Relaxed surfaces of SrLa2Al3O9 (P-3m1)

Miller indices refer to the conventional cell with roughly a = 5.4 Å, c = 6.6 Å. A slab's termination, or an adsorbate's site, needn't be the most stable one. Unless it was free, the lattice is the bulk crystal's, which may come from another functional.

A (10-11) slab (9 Al, 6 La, 27 O and 3 Sr atoms, net moment 1 μB), relaxed in r2SCAN with the first 24 atoms held:
45
Lattice="5.3627 0 0 2.6814 8.0387 0 0 0 27.0123" pbc="T T F"
O 1.341 1.331 11.631
O 4.022 1.331 11.631
Al 5.363 2.669 11.63
Al 2.681 5.35 11.631
O 4.036 6.675 11.611
O 6.69 6.675 11.611
Al 5.363 8.031 11.632
O 4.036 4.026 11.652
O 6.69 4.026 11.652
La 2.681 2.645 13.51
O 5.363 2.698 13.528
O 2.681 5.32 13.525
La 5.363 5.372 13.543
Sr 2.681 8.028 13.527
O 5.363 8.028 13.527
O 1.354 1.342 15.442
O 4.008 1.342 15.442
Al 5.363 2.667 15.422
O 1.354 3.992 15.402
O 4.008 3.992 15.402
Al 2.681 5.348 15.423
O 4.022 6.686 15.422
O 6.703 6.686 15.422
Al 5.363 8.025 15.421
O 3.859 1.19 7.694
O 1.144 2.687 7.695
O 3.864 4.166 7.691
Al 4.759 2.676 7.814
O 6.66 6.348 7.805
O 3.981 7.038 7.816
Al 2.911 5.635 7.935
Al 5.595 7.755 7.936
O 5.249 2.679 9.625
O 2.716 5.383 9.724
O 5.406 7.99 9.725
Sr 2.6 2.669 9.804
La 0.015 0.026 9.908
La 5.38 5.321 9.868
La 2.646 7.875 17.144
La 2.621 2.642 17.16
Sr 5.355 5.437 17.197
O 2.777 0.027 17.375
O 5.236 2.842 17.417
O 2.674 5.384 17.394
O 5.954 1.934 18.351

A (10-11) slab (9 Al, 6 La, 27 O and 3 Sr atoms, net moment 2.7 μB), relaxed in r2SCAN with the first 15 atoms held:
45
Lattice="5.3627 0 0 2.6814 8.0387 0 0 0 25.1539" pbc="T T F"
La 5.363 0.016 11.644
Sr 2.681 2.672 11.627
O 5.363 2.672 11.627
La 5.363 5.329 11.611
O 2.681 5.381 11.628
O 5.363 8.003 11.626
O 1.341 1.331 13.523
O 4.022 1.331 13.523
Al 5.363 2.669 13.522
O 4.036 4.026 13.543
O 6.69 4.026 13.543
Al 2.681 5.35 13.523
O 4.036 6.675 13.502
O 6.69 6.675 13.502
Al 5.363 8.031 13.524
O 2.681 0.109 7.739
O 5.363 2.543 7.73
O 2.681 5.374 7.73
Sr 5.363 5.354 7.928
La 2.681 2.678 8.043
La 2.681 8.023 8.01
O 1.327 1.317 9.701
O 4.035 1.317 9.701
Al 5.363 2.681 9.733
O 1.343 4.001 9.671
O 4.02 4.001 9.671
Al 2.681 5.348 9.693
O 4.008 6.717 9.701
O 6.718 6.717 9.701
Al 5.363 8.027 9.73
La 2.681 2.642 15.386
O 5.363 2.707 15.424
O 2.681 5.32 15.424
La 5.363 5.371 15.407
Sr 2.681 8.026 15.407
O 5.363 8.021 15.423
Al 5.363 2.669 17.247
Al 2.681 5.346 17.25
Al 5.363 8.029 17.242
O 1.362 1.354 17.374
O 4.001 1.354 17.374
O 1.341 4.009 17.356
O 4.022 4.009 17.356
O 4.042 6.664 17.384
O 6.683 6.664 17.384

A (11-21) slab (15 Al, 10 La, 45 O and 5 Sr atoms, net moment 2.5 μB), relaxed in r2SCAN with the first 27 atoms held:
75
Lattice="8.4741 0 0 3.3835 7.7693 0 0 0 28.8342" pbc="T T F"
O 7.591 6.844 12.34
La 1.712 2.973 12.36
Al 4.235 0.924 12.763
O 8.489 0.945 12.759
O 5.936 4.824 12.784
O 4.232 2.773 13.176
Sr 10.161 6.658 13.176
O 2.528 0.722 13.568
Al 4.229 4.622 13.589
O 8.449 4.601 13.593
La 6.752 2.573 13.993
O 4.256 6.471 14.013
Al 0.843 0.553 14.417
O 5.08 0.553 14.417
O 2.535 4.437 14.417
O 9.288 2.403 14.822
La 6.793 6.301 14.842
O 5.096 4.274 15.241
Al 9.316 4.253 15.245
O 7.632 0.383 15.266
Sr 3.384 2.217 15.658
O 9.312 6.102 15.658
O 1.671 0.16 16.075
Al 5.926 0.181 16.071
O 7.609 4.051 16.05
O 5.953 2.031 16.495
La 3.358 5.902 16.475
O 6.854 4.971 7.754
Sr 11.59 7.654 8.35
O 2.689 0.049 8.731
O 9.938 5.86 8.721
Al 5.932 5.987 8.785
La 8.395 3.958 9.037
O 4.269 5.706 9.311
O 6.63 1.522 9.392
Al 2.425 1.59 9.64
O 2.552 3.365 9.586
La 8.602 7.415 10.047
O 0.753 1.443 10.114
Al 2.564 5.305 10.159
O 6.793 5.509 10.294
Sr 5.102 3.335 10.686
O 11.028 7.18 10.74
O 3.388 1.267 11.069
Al 7.582 1.311 11.069
O 9.33 5.067 11.084
O 7.614 3.157 11.438
La 4.971 6.96 11.666
O 3.42 4.915 11.822
O 5.919 1.109 11.94
Al 7.625 4.99 11.973
Al 5.937 3.858 16.865
O 7.612 7.76 16.859
O 10.174 3.936 16.965
La 8.626 1.865 17.154
O 5.892 5.692 17.329
Al 5.953 7.609 17.737
O 10.109 7.59 17.741
O 4.229 3.785 17.829
O 2.587 1.69 18.065
Sr 8.485 5.492 18.108
O 4.262 7.405 18.544
Al 2.459 3.492 18.664
O 6.688 3.469 18.8
La 4.883 1.352 18.873
O 2.543 5.528 19.221
Al 11.102 7.291 19.154
O 6.924 7.125 19.301
O 9.285 3.215 19.391
La 5.169 5.303 19.636
O 7.324 1.011 20.03
Al 7.766 2.719 20.013
O 3.808 3.244 19.953
O 6.656 4.527 21.594
O 7.344 3.398 21.679

A (10-10) slab (9 Al, 6 La, 27 O and 3 Sr atoms, net moment 2.4 μB), relaxed in r2SCAN:
45
Lattice="5.3627 0 0 0 6.5614 0 0 0 29.5728" pbc="T T F"
O 5.209 0.086 7.611
La 5.278 2.049 8.667
O 2.419 1.973 8.796
Al 5.283 5.424 8.811
O 3.971 4.313 9.201
O 1.251 4.388 9.303
Al 2.635 3.353 10.069
Sr 2.625 6.491 10.224
O 5.27 6.555 10.2
O 1.321 2.182 10.844
O 4.04 2.253 10.902
Al 5.302 1.068 11.722
O 2.643 4.355 11.671
La 5.313 4.379 11.779
O 1.297 0 12.46
O 3.965 0.017 12.486
O 0.014 2.232 13.187
La 2.656 2.156 13.247
Al 2.636 5.481 13.25
O 1.325 4.348 14
O 3.982 4.347 14.01
O 2.633 0 14.786
Sr 5.329 0 14.786
Al 5.348 3.281 14.786
O 1.325 2.213 15.573
O 3.982 2.214 15.563
Al 2.636 1.081 16.323
La 2.656 4.405 16.325
O 0.014 4.329 16.386
O 1.297 0 17.113
O 3.965 6.544 17.086
La 5.313 2.182 17.794
O 2.643 2.206 17.902
Al 5.302 5.493 17.85
O 4.04 4.308 18.671
O 1.321 4.379 18.729
Sr 2.625 0.07 19.349
O 5.27 0.006 19.372
Al 2.635 3.208 19.504
O 1.251 2.173 20.27
O 3.971 2.248 20.372
Al 5.283 1.137 20.762
O 2.419 4.588 20.777
La 5.278 4.512 20.906
O 5.209 6.475 21.962

A (10-12) slab (12 Al, 8 La, 36 O and 4 Sr atoms, net moment 3.6 μB), relaxed in r2SCAN with the first 22 atoms held:
60
Lattice="5.3627 0 0 0 11.3723 0 0 0 26.3583" pbc="T T F"
O 1.327 10.727 11.344
O 4.036 10.727 11.344
Al 0 0.627 11.817
O 0 6.339 11.826
La 2.681 6.295 11.792
O 1.341 1.889 12.262
O 4.022 1.889 12.262
Al 2.681 3.151 12.707
O 2.681 8.811 12.698
La 0 8.855 12.732
O 1.354 4.423 13.179
O 4.008 4.423 13.179
Al 0 5.679 13.601
O 0 11.365 13.601
Sr 2.681 11.365 13.601
O 1.354 6.934 14.024
O 4.008 6.934 14.024
La 0 2.502 14.471
O 2.681 2.546 14.505
Al 2.681 8.206 14.496
O 1.341 9.468 14.941
O 4.022 9.468 14.941
O 0.014 0.657 7.683
O 5.36 7.896 8.282
Sr 2.681 7.644 8.353
Al 5.361 2.243 8.454
O 1.427 3.142 8.691
O 3.928 3.137 8.682
O 2.684 10.14 9.127
La 5.36 10.019 9.201
Al 2.681 4.338 9.255
O 1.419 5.72 9.491
O 3.945 5.718 9.49
Al 0 6.925 9.914
O 5.359 1.245 9.975
La 2.68 1.264 10.132
O 1.337 8.195 10.513
O 4.024 8.194 10.514
Al 2.681 9.48 10.924
O 2.683 3.798 10.969
Sr 0 3.889 10.979
O 0.001 4.987 15.339
La 2.682 4.956 15.308
Al 0 10.72 15.348
O 1.314 0.663 15.82
O 4.049 0.663 15.818
O 2.681 7.543 16.32
Sr 0 7.583 16.279
Al 2.681 1.894 16.369
O 1.262 3.083 16.817
O 4.099 3.085 16.816
Al 0 4.478 17.064
La 2.681 10.155 17.054
O 5.362 10.248 17.243
O 1.286 5.619 17.629
O 4.076 5.619 17.627
La 5.36 1.173 17.843
Al 2.681 6.583 17.863
O 2.686 0.918 18.03
O 2.682 8.176 18.603

A (21-31) slab (21 Al, 14 La, 63 O and 7 Sr atoms, net moment 2.7 μB), relaxed in r2SCAN with the first 45 atoms held:
105
Lattice="8.4741 0 0 -0.0102 11.3723 0 0 0 28.3498" pbc="T T F"
O 7.609 5.664 12.033
La 3.358 7.563 12.044
La 3.409 0.015 12.059
O 7.632 1.914 12.069
Sr 3.384 3.789 12.051
O 7.615 9.475 12.051
O 1.671 1.873 12.907
Al 5.926 1.892 12.899
O 5.953 3.79 12.908
O 1.687 5.684 12.899
Al 5.924 5.684 12.899
O 5.895 7.578 12.89
O 1.702 9.495 12.891
Al 5.922 9.476 12.9
O 5.919 11.37 12.899
O 4.232 1.893 13.747
Sr 8.464 7.579 13.747
O 4.215 9.454 13.729
La 8.438 11.353 13.739
La 0.015 3.805 13.754
O 4.239 5.704 13.765
Al 2.538 1.894 14.595
O 6.793 1.913 14.587
O 2.535 3.788 14.595
Al 2.532 5.682 14.594
O 6.752 5.663 14.603
O 2.559 7.58 14.604
Al 2.53 9.474 14.595
O 6.767 9.474 14.595
O 2.501 11.368 14.586
O 0.832 1.872 15.425
La 5.055 3.771 15.435
O 0.838 5.683 15.443
Sr 5.07 11.369 15.443
La 5.096 7.595 15.45
O 0.845 9.494 15.46
O 3.384 1.892 16.29
Al 7.621 1.892 16.29
O 7.591 3.786 16.281
O 3.399 5.703 16.282
Al 7.619 5.684 16.291
O 7.615 7.578 16.29
O 3.358 9.453 16.299
Al 7.612 9.472 16.29
O 7.639 11.37 16.3
O 2.933 1.926 7.998
O 2.991 9.515 7.97
La 1.793 11.29 8.691
La 1.6 3.629 8.847
Sr 1.583 7.666 8.759
O 4.383 3.965 9.199
O 4.373 7.418 9.254
O 0.002 2.03 9.42
O 8.316 5.616 9.441
O 4.226 0.001 9.49
Al 4.032 1.89 9.475
Al 4.024 9.421 9.453
O 8.431 9.415 9.451
Al 4.173 5.679 9.682
O 2.478 5.659 10.175
Sr 6.809 11.355 10.403
O 2.549 1.971 10.479
La 6.827 3.78 10.481
La 6.885 7.617 10.488
O 2.564 9.399 10.495
O 5.195 1.983 10.922
O 5.167 9.362 10.94
O 0.906 0.003 11.122
O 5.148 5.697 11.146
Al 0.836 1.878 11.248
O 0.817 3.8 11.195
Al 0.812 5.684 11.204
O 0.839 7.55 11.175
Al 0.821 9.471 11.216
La 1.74 7.61 16.972
La 1.835 11.353 16.994
Sr 1.747 3.785 17.128
O 5.936 1.935 17.192
O 5.904 9.481 17.158
O 5.949 5.639 17.319
O 4.237 0.004 17.908
Al 4.093 5.7 17.902
O 4.278 7.539 17.899
O 4.323 3.847 18.034
Al 4.163 9.451 18.038
O 8.381 9.473 18.012
Al 4.128 1.893 18.066
O 8.374 1.913 18.161
O 8.448 5.665 18.172
La 6.759 3.768 18.685
Sr 6.755 7.604 18.705
O 2.49 9.467 18.718
La 6.659 11.319 18.672
O 2.483 1.829 18.852
O 2.56 5.779 18.878
O 5.461 1.895 19.433
Al 0.944 9.472 19.459
O 5.398 9.468 19.453
Al 0.967 1.486 19.562
Al 1.025 6.118 19.568
O 0.535 11.178 19.927
O 0.595 7.783 19.958
O 0.243 2.693 20.74
O 0.308 4.964 20.808
O 1.103 3.806 20.858

A (20-21) slab (15 Al, 10 La, 45 O and 5 Sr atoms, net moment 4.6 μB), relaxed in r2SCAN with the first 29 atoms held:
75
Lattice="5.3627 0 0 2.6814 13.9204 0 0 0 26.5854" pbc="T T F"
O 1.341 3.861 11.484
O 4.022 3.861 11.484
Sr 2.681 10.821 11.484
O 5.363 10.821 11.484
Al 2.681 2.574 11.849
O 1.354 1.263 12.198
O 4.008 1.263 12.198
O 2.681 8.215 12.22
La 5.363 8.27 12.223
Al 2.681 13.914 12.579
La 2.681 5.638 12.934
O 5.363 5.693 12.937
O 4.036 12.645 12.959
O 6.69 12.645 12.959
Al 5.363 11.334 13.308
O 2.681 3.087 13.673
Sr 5.363 3.087 13.673
O 4.022 10.047 13.673
O 6.703 10.047 13.673
Al 2.681 8.759 14.039
La 2.681 0.535 14.412
O 5.363 0.48 14.41
O 4.008 7.448 14.387
O 6.717 7.448 14.387
Al 5.363 6.179 14.768
O 1.354 4.91 15.148
O 4.008 4.91 15.148
La 2.681 11.823 15.123
O 5.363 11.878 15.126
O 2.687 2.755 7.619
O 5.347 9.406 7.841
La 2.691 9.694 8.077
Al 2.681 1.18 8.393
O 2.683 7.305 8.469
O 1.267 0.243 8.618
O 4.091 0.242 8.625
La 5.364 7.215 8.751
O 6.771 11.528 9.15
Al 2.68 12.928 9.064
O 3.958 11.533 9.155
O 5.366 4.591 9.274
Sr 2.682 4.685 9.295
Al 5.364 10.312 9.558
O 2.679 2.089 9.96
O 4.025 8.998 10.036
O 6.698 8.996 10.031
La 5.361 2.124 10.103
Al 2.681 7.713 10.427
O 1.325 6.461 10.739
O 4.039 6.461 10.739
La 5.36 13.252 10.837
O 2.681 13.366 10.802
Al 5.362 5.125 11.113
Al 2.68 3.605 15.501
O 4.025 2.309 15.842
O 2.704 9.28 15.833
Sr 5.371 9.34 15.776
O 1.368 2.257 15.852
Al 5.353 0.982 16.331
La 2.69 6.721 16.525
O 5.351 6.72 16.644
O 4.053 13.603 16.702
O 6.625 13.69 16.659
Al 5.422 12.298 16.87
La 5.361 4.035 17.223
O 2.659 4.148 17.336
O 6.735 11.084 17.304
O 4.016 11.153 17.434
Al 2.645 9.773 17.582
Sr 2.677 1.597 17.946
O 5.345 1.857 18.022
O 6.864 8.435 18.084
O 4.009 8.652 18.059
Al 5.367 7.631 18.238
O 5.208 5.983 18.853
